Relaxed surfaces of CsEuYF7 (Cm)

Miller indices refer to the conventional cell with roughly a = 13.6 Å, b = 8.7 Å, c = 6.7 Å, beta = 117.5°. A slab's termination, or an adsorbate's site, needn't be the most stable one. Unless it was free, the lattice is the bulk crystal's, which may come from another functional.

A (100) slab (4 Cs, 4 Eu, 28 F and 4 Y atoms, net moment 24 μB), relaxed in r2SCAN+rVV10 with the first 18 atoms held:
40
Lattice="6.7445 0 0 0 8.7834 0 0 0 28.2843" pbc="T T F"
F 4.127 2.335 12.121
F 4.127 6.449 12.121
Y 1.872 2.188 12.277
F 1.694 4.392 12.293
Y 1.872 6.595 12.277
F 2.205 0 12.369
F 0.322 2.046 13.872
F 0.322 6.737 13.872
Cs 4.872 0 14.067
Cs 4.965 4.392 14.218
F 2.784 2.331 14.339
F 2.784 6.452 14.339
F 0.88 4.392 15.864
F 1.516 0 16.008
Eu 1.242 2.202 16.006
Eu 1.242 6.581 16.006
F 5.669 2.093 16.181
F 5.669 6.69 16.181
F 5.699 1.795 8.128
F 5.699 6.988 8.128
Cs 1.249 0 8.555
Eu 4.865 2.186 10.014
Eu 4.865 6.597 10.014
F 4.403 0 10.119
F 2.572 2.247 10.112
F 5.151 4.392 10.144
F 2.572 6.536 10.112
F 0.065 1.741 11.089
F 0.065 7.042 11.089
F 3.079 2.518 17.279
F 3.079 6.266 17.279
F 5.204 4.392 18.072
F 4.941 0 18.245
F 0.47 2.267 18.23
F 0.47 6.516 18.23
Y 5.01 2.206 18.28
Y 5.01 6.577 18.28
Cs 2.001 4.392 19.869
F 4.208 2.537 20.152
F 4.208 6.247 20.152

A (010) slab (6 Cs, 6 Eu, 42 F and 6 Y atoms, net moment 36 μB), relaxed in r2SCAN+rVV10 with the first 32 atoms held:
60
Lattice="6.7445 0 0 -0.5041 12.0552 0 0 0 29.5705" pbc="T T F"
F 3.442 8.772 12.44
F 4.127 0.994 12.451
F 2.784 3.212 12.454
F 2.044 11.081 12.487
Y 1.872 1.15 12.597
Eu 1.242 4.879 12.583
Y 4.993 7.178 12.582
Eu 4.363 10.906 12.596
F 0.322 2.745 12.739
F 5.669 5.054 12.692
F 0.502 7.022 12.728
F 5.904 9.24 12.725
F 0.021 0.016 12.957
F 2.205 1.242 14.785
Cs 4.872 2.94 14.785
F 1.516 4.881 14.785
F 4.814 7.193 14.785
Cs 1.341 9.118 14.785
F 4 10.764 14.785
F 0.021 0.016 16.614
F 0.322 2.745 16.831
F 0.502 7.022 16.842
F 5.904 9.24 16.846
F 5.669 5.054 16.878
Y 1.872 1.15 16.973
Eu 1.242 4.879 16.988
Y 4.993 7.178 16.989
Eu 4.363 10.906 16.975
F 4.127 0.994 17.12
F 2.784 3.212 17.116
F 3.442 8.772 17.131
F 2.044 11.081 17.084
F 1.92 5.087 7.965
F 0.344 1.316 8.051
F 3.325 2.472 8.087
F 6.241 4.165 8.127
F 0.643 8.135 8.249
Y 1.432 2.958 8.616
Eu 0.16 6.167 8.774
Cs 0.619 10.751 9.501
Cs 5.071 2.437 10.333
F 0.947 4.539 10.318
F 1.686 1.658 10.434
F 5.562 6.854 10.405
F 4.694 11.237 10.501
F 3.136 6.023 12.191
F 3.136 6.023 17.38
F 1.686 1.658 19.137
F 4.694 11.237 19.07
Cs 5.071 2.437 19.238
F 5.562 6.854 19.165
F 0.947 4.539 19.252
Cs 0.619 10.751 20.07
Eu 0.16 6.167 20.797
Y 1.432 2.958 20.954
F 0.643 8.135 21.322
F 6.241 4.165 21.443
F 0.344 1.316 21.52
F 3.325 2.472 21.484
F 1.92 5.087 21.605

A (100) slab (4 Cs, 4 Eu, 28 F and 4 Y atoms, net moment 24 μB), relaxed in r2SCAN+rVV10 with the first 18 atoms held:
40
Lattice="6.7445 0 0 0 8.7834 0 0 0 28.5862" pbc="T T F"
F 1.007 2.057 12.272
F 1.007 6.726 12.272
F 5.318 0 12.444
Y 5.497 2.204 12.428
Y 5.497 6.58 12.428
F 5.829 4.392 12.52
F 3.946 2.346 14.023
F 3.946 6.438 14.023
Cs 1.752 4.392 14.218
Cs 1.845 0 14.369
F 6.408 2.061 14.49
F 6.408 6.723 14.49
F 4.504 0 16.015
Eu 4.867 2.189 16.157
F 5.14 4.392 16.159
Eu 4.867 6.594 16.157
F 2.548 2.299 16.332
F 2.548 6.485 16.332
F 2.45 1.883 8.205
F 2.45 6.9 8.205
Cs 4.678 0 8.468
Eu 1.736 2.19 10.161
F 1.405 4.392 10.233
Eu 1.736 6.594 10.161
F 6.215 1.876 10.263
F 6.215 6.908 10.263
F 2.211 0 10.404
F 3.7 2.497 11.223
F 3.7 6.286 11.223
F 6.7 1.923 17.432
F 6.7 6.86 17.432
F 1.6 4.392 18.175
F 2.134 0 18.415
Y 1.885 2.195 18.425
F 4.078 2.478 18.372
F 4.078 6.305 18.372
Y 1.885 6.589 18.425
Cs 5.708 4.392 20.14
F 1.15 2.508 20.329
F 1.15 6.276 20.329

A (201) slab (6 Cs, 6 Eu, 42 F and 6 Y atoms, net moment 36 μB), relaxed in r2SCAN+rVV10 with the first 20 atoms held:
60
Lattice="8.7834 0 0 -4.3917 11.5605 0 0 0 26.1123" pbc="T T F"
F 2.093 4.138 11.707
F 6.69 4.138 11.707
F -2.331 7.56 11.774
F 2.331 7.56 11.774
F 4.392 2.635 12.997
Cs 4.392 5.762 13.015
F 4.392 9.557 12.952
F 2.563 0.024 13.061
F 6.22 0.024 13.061
Eu 2.202 2.252 13.065
Eu 6.581 2.252 13.065
Cs 0 5.92 13.096
Y -2.188 9.413 13.058
Y 2.188 9.413 13.058
F 0 2.017 13.205
F 0 9.081 13.153
F 2.046 4.15 14.406
F 6.737 4.15 14.406
F -2.335 7.571 14.367
F 2.335 7.571 14.367
F 2.217 2.173 8.095
F 6.566 2.173 8.095
F -2 9.506 8.078
F 2 9.506 8.078
Cs 0 0.067 9.014
Cs 4.392 0.133 9.1
F 2.331 5.779 9.111
F 6.452 5.779 9.111
F 0 3.753 9.539
F 4.392 8.231 9.471
Y 2.191 3.622 9.572
Y 6.592 3.622 9.572
Eu -2.174 8.034 9.574
Eu 2.174 8.034 9.574
F 4.392 3.575 9.765
F 0 7.694 9.918
F 2.064 1.767 10.818
F 6.719 1.767 10.818
F -2.076 9.919 10.869
F 2.076 9.919 10.869
F -2.32 9.947 15.237
F 2.32 9.947 15.237
F 2.373 1.806 15.315
F 6.411 1.806 15.315
F 4.392 3.895 16.416
F 0 8.222 16.389
F 0 3.505 16.5
Y 2.2 3.666 16.545
Y 6.583 3.666 16.545
F 4.392 7.755 16.562
Eu -2.211 8.083 16.559
Eu 2.211 8.083 16.559
Cs 4.392 0.096 17.042
F -2.02 5.819 17
F 2.02 5.819 17
Cs 0 0.202 17.148
F 2.264 2.232 18.036
F 6.52 2.232 18.036
F -2.226 9.573 18.055
F 2.226 9.573 18.055

A (001) slab (4 Cs, 4 Eu, 28 F and 4 Y atoms, net moment 24 μB), relaxed in r2SCAN+rVV10 with the first 18 atoms held:
40
Lattice="8.0842 0 0 -3.3127 7.3743 0 0 0 28.346" pbc="T T F"
F 6.512 1.017 12.159
F 1.494 1.488 12.187
F 4.026 5.402 12.187
Y -0.318 2.83 12.325
Y 2.059 6.505 12.325
F 1.067 4.54 12.578
F 4.109 0.079 13.902
F 6.383 3.593 13.902
Cs 3.363 3.055 14.166
Cs -2.187 6.646 14.18
F 0.356 2.22 14.399
F 2.893 6.14 14.399
F 0.066 5.188 15.784
Eu -0.877 3.191 16.041
Eu 1.501 6.867 16.041
F 2.953 0.883 16.204
F 5.176 4.319 16.204
F 6.118 1.272 16.282
F 3.171 1.094 8.222
F 5.073 4.034 8.222
Cs 6.057 1.312 8.579
F -2.597 6.911 9.67
Eu 2.202 1.196 10.08
Eu 4.583 4.875 10.08
F 0.295 2.463 10.167
F 2.646 6.096 10.167
F 3.538 2.941 10.627
F -1.704 4.055 11.153
F 0.375 7.267 11.153
F 0.797 2.347 17.281
F 2.957 5.685 17.281
F -2.277 6.704 17.892
Y 2.302 1.124 18.297
F -1.524 3.643 18.259
Y 4.689 4.814 18.297
F 0.824 7.272 18.259
F 3.676 2.852 18.512
Cs 6.603 0.958 19.825
F 1.363 1.259 20.126
F 4.182 5.615 20.126

A (20-1) slab (4 Cs, 4 Eu, 28 F and 4 Y atoms, net moment 24 μB), relaxed in r2SCAN+rVV10 with the first 13 atoms held:
40
Lattice="8.2919 0 0 -3.6398 7.4503 0 0 0 26.2986" pbc="T T F"
F -0.753 5.648 10.809
F -3.599 7.425 11.474
Eu 1.145 1.866 11.858
Eu 3.478 5.602 11.858
F 2.194 3.808 12.094
F 3.103 0.815 12.328
F -0.808 2.934 12.321
F 5.282 4.304 12.328
F 1.661 6.889 12.321
Cs -0.685 5.605 13.97
F 0.971 1.549 14.086
Cs 5.35 1.837 14.128
F 3.686 5.898 14.086
Cs 1.341 4.34 8.136
F -1.56 4.266 8.413
Cs -2.835 6.947 8.395
F 0.134 6.979 8.413
F 0.03 2.614 9.946
F 2.317 6.276 9.946
F 2.368 1.327 9.957
F 4.499 4.74 9.957
F 5.374 1.822 10.37
Y 4.135 0.033 10.465
Y 6.437 3.72 10.465
F 2.952 0.586 15.682
F -0.605 3.098 15.677
F 5.421 4.541 15.682
F 1.603 6.634 15.677
F 2.409 3.673 16.012
Y 1.179 1.848 16.29
Y 3.509 5.58 16.29
F 8.27 0.014 16.455
F 5.395 1.809 17.365
Eu -1.795 3.725 17.489
Eu 0.517 7.427 17.489
F -0.704 5.617 17.811
F 2.471 1.293 18.062
F 0.042 2.635 18.078
F 4.575 4.662 18.062
F 2.303 6.256 18.078

A (10-1) slab (8 Cs, 8 Eu, 56 F and 8 Y atoms, net moment 48 μB), relaxed in r2SCAN+rVV10 with the first 32 atoms held:
80
Lattice="8.7834 0 0 0 12.0658 0 0 0 29.8573" pbc="T T F"
F 0 1.196 12.614
Eu 2.189 1.07 12.983
Eu 6.594 1.07 12.983
Cs 0 9.051 13.159
F 4.392 1.078 13.256
F 0 4.798 13.279
Cs 4.392 8.904 13.258
Y 2.204 4.821 13.456
Y 6.58 4.821 13.456
F 4.392 4.743 13.792
F 2.093 6.971 14.043
F 6.69 6.971 14.043
F 2.061 2.799 14.453
F 6.723 2.799 14.453
F 1.828 12.051 14.929
F 6.955 12.051 14.929
F 2.046 9.337 15.343
F 6.737 9.337 15.343
F 2.057 5.071 15.702
F 6.726 5.071 15.702
F 4.392 7.37 15.983
Eu 2.202 7.243 16.352
Eu 6.581 7.243 16.352
Cs 4.392 3.159 16.529
Cs 0 3.012 16.628
F 0 7.252 16.625
F 4.392 10.972 16.648
Y 2.188 10.995 16.826
Y 6.595 10.995 16.826
F 0 10.917 17.162
F 2.299 1.079 17.412
F 6.485 1.079 17.412
F 2.083 9.058 8.641
F 1.157 0.026 8.712
F 6.689 9.034 8.675
F 6.826 5.016 8.772
F 1.972 5.13 8.801
F 4.424 6.839 9.298
Cs 0.139 2.744 9.663
Eu 6.628 6.939 9.675
Eu 2.212 7.059 9.718
Cs 4.341 3.501 9.865
F 4.361 10.64 9.994
Y 2.095 10.803 10.051
F 0.005 7.05 10.239
Y 6.532 10.574 10.228
F 8.683 10.427 10.516
F 6.63 0.679 10.559
F 2.719 0.825 10.764
F 6.409 8.612 11.207
F 2.341 8.739 11.161
F 6.141 5.815 11.551
F 2.693 5.863 11.58
F 2.198 3.191 11.945
F 6.436 3.139 11.953
F 2.028 11.007 12.305
F 6.346 10.948 12.389
F 6.513 8.946 17.844
F 2.329 8.988 17.846
F 2.639 6.213 18.302
F 6.088 6.165 18.269
F 6.402 3.384 18.643
F 2.422 3.451 18.627
F 6.262 11.214 19.041
F 0.056 1.789 19.185
F 2.192 11.301 19.173
Eu 2.179 1.445 19.651
F 8.772 5.053 19.733
Eu 6.679 1.302 19.752
Cs 4.409 8.574 19.942
F 4.371 1.306 19.974
Y 6.563 5.025 20.088
Y 2.174 5.094 20.116
Cs 8.672 9.228 20.059
F 4.365 5.094 20.425
F 6.743 6.946 20.947
F 7.905 0.058 20.997
F 2.008 6.991 20.991
F 6.724 3.135 21.181
F 2.006 3.153 21.166

A (40-1) slab (8 Cs, 8 Eu, 56 F and 8 Y atoms, net moment 48 μB), relaxed in r2SCAN+rVV10 with the first 32 atoms held:
80
Lattice="8.7834 0 0 -4.3917 11.9936 0 0 0 29.9384" pbc="T T F"
F 0 11.037 12.703
Eu -2.189 11.28 13.008
Eu 2.189 11.28 13.008
F 4.392 11.514 13.147
Cs 0 3.399 13.156
Cs 4.392 3.403 13.333
F 4.392 7.373 13.414
Y -2.188 7.535 13.491
Y 2.188 7.535 13.491
F 0 7.777 13.737
F 2.046 5.393 14.09
F 6.737 5.393 14.09
F -2.335 9.563 14.489
F 2.335 9.563 14.489
F 2.563 0.342 14.969
F 6.22 0.342 14.969
F 2.093 3.024 15.384
F 6.69 3.024 15.384
F -2.331 7.287 15.732
F 2.331 7.287 15.732
F 4.392 4.874 16.092
Eu 2.202 5.117 16.397
Eu 6.581 5.117 16.397
F 0 5.351 16.537
Cs 0 9.23 16.545
Cs 4.392 9.234 16.723
F 0 1.21 16.804
Y 2.204 1.372 16.88
Y 6.58 1.372 16.88
F 4.392 1.614 17.127
F -2.046 11.224 17.479
F 2.046 11.224 17.479
F 1.162 0.495 8.592
F 2.277 3.392 8.648
F 6.527 3.377 8.698
F 2.354 7.334 8.796
F -2.32 7.403 8.783
F -0.007 5.498 9.353
Cs 4.552 9.673 9.505
Eu 2.21 5.399 9.711
Eu 6.584 5.473 9.696
Y 2.075 1.655 10.055
F 4.347 1.679 10.11
Cs 0.008 8.95 10.061
F 4.411 5.498 10.158
Y 6.521 1.843 10.256
F -0.108 2.022 10.515
F 2.333 11.671 10.582
F -2.005 11.49 10.731
F 2.202 3.717 11.173
F 6.478 3.803 11.248
F -1.677 6.564 11.58
F 1.716 6.557 11.592
F -2.413 9.16 11.986
F 2.321 9.211 11.976
F 2.118 1.428 12.337
F 6.384 1.472 12.41
F 2.034 3.386 17.9
F 6.805 3.423 17.886
F 2.681 6.131 18.343
F 6.101 6.113 18.365
F -2.049 8.838 18.67
F 2.071 8.885 18.7
F 6.456 1.171 19.113
F 2.036 1.067 19.221
F 4.451 10.507 19.28
Eu -2.2 10.845 19.708
Cs 4.383 3.692 19.825
Eu 2.283 10.977 19.829
F -0.015 7.15 19.991
F -0.017 11.087 19.984
Y -2.208 7.205 20.192
Y 2.194 7.251 20.173
Cs -0.107 3.114 20.287
F 4.392 7.289 20.398
F 2.105 5.323 21.024
F 6.648 5.303 21.07
F 7.846 0.152 21.175
F -2.155 9.156 21.24
F 2.158 9.154 21.257
